Relaxed structures: Fm-3m Al(111) on Pm-3m NbIr3(111)

4 cells of Al(111) on 1 of NbIr3(111), with [01-1] along [10-1]; the film is strained by −2.3% and −2.3% in the plane and +1.9% along its normal. The learned potential PET-MAD placed the film on the substrate, for up to three pairs of terminations. DFT then relaxed up to 6 Å on each side of the interface, with the rest of the substrate held and the rest of the film rigid, and the same atoms of each slab alone.

The interface (Al24Ir18Nb6), relaxed in r2SCAN+rVV10:
48
Lattice="5.4981 0 0 -2.7491 4.7615 0 0 0 38.4" pbc="T T F"
Nb 2.752 1.585 6.737
Ir 0.002 1.622 6.756
Ir -1.345 3.947 6.757
Ir 1.343 3.946 6.755
Ir 1.377 0.796 8.93
Ir 4.12 0.794 8.928
Nb -0.004 3.176 8.881
Ir 2.748 3.171 8.928
Nb 0 0 11.183
Ir 2.749 0 11.183
Ir -1.375 2.381 11.183
Ir 1.375 2.381 11.183
Ir 0.001 1.591 13.433
Nb 2.751 1.586 13.354
Ir -1.371 3.966 13.431
Ir 1.372 3.965 13.433
Ir 1.386 0.8 15.657
Ir 4.112 0.8 15.653
Nb 0.004 3.173 15.74
Ir 2.749 3.162 15.657
Nb -2.744 4.76 17.745
Ir 2.754 0.017 17.975
Ir 1.398 2.368 17.977
Ir 4.112 2.369 17.975
Al 0.002 3.174 19.944
Al 1.37 0.789 20.056
Al 4.129 0.791 20.055
Al 2.752 3.182 20.056
Al -0.004 1.601 22.348
Al -1.37 3.967 22.345
Al 1.361 3.966 22.348
Al 2.741 1.593 22.356
Al 2.721 0.018 24.676
Al 5.47 0.018 24.676
Al 1.347 2.399 24.676
Al 4.096 2.399 24.676
Al 1.347 0.812 27.017
Al 4.096 0.812 27.017
Al -0.028 3.193 27.017
Al 2.721 3.193 27.017
Al -0.023 1.605 29.353
Al 2.726 1.605 29.353
Al -1.397 3.985 29.353
Al 1.352 3.985 29.353
Al 2.729 0.013 31.712
Al 5.478 0.013 31.712
Al 1.354 2.394 31.712
Al 4.103 2.394 31.712

The strained slab of Fm-3m Al(111) alone (Al24), relaxed in r2SCAN+rVV10:
24
Lattice="5.4981 0 0 -2.7491 4.7615 0 0 0 25.6" pbc="T T F"
Al 1.369 0.792 6.937
Al 4.118 0.791 6.936
Al -0.007 3.173 6.936
Al 2.742 3.174 6.938
Al 0.004 1.593 9.289
Al 2.754 1.592 9.289
Al -1.371 3.973 9.291
Al 1.379 3.972 9.289
Al 0.001 0.01 11.628
Al 2.75 0.01 11.628
Al -1.373 2.391 11.628
Al 1.376 2.391 11.628
Al 1.376 0.804 13.969
Al 4.125 0.804 13.969
Al 0.001 3.185 13.969
Al 2.75 3.185 13.969
Al 0.006 1.597 16.306
Al 2.755 1.597 16.306
Al -1.368 3.977 16.306
Al 1.381 3.977 16.306
Al 0.009 0.005 18.664
Al 2.758 0.005 18.664
Al -1.366 2.386 18.664
Al 1.383 2.386 18.664
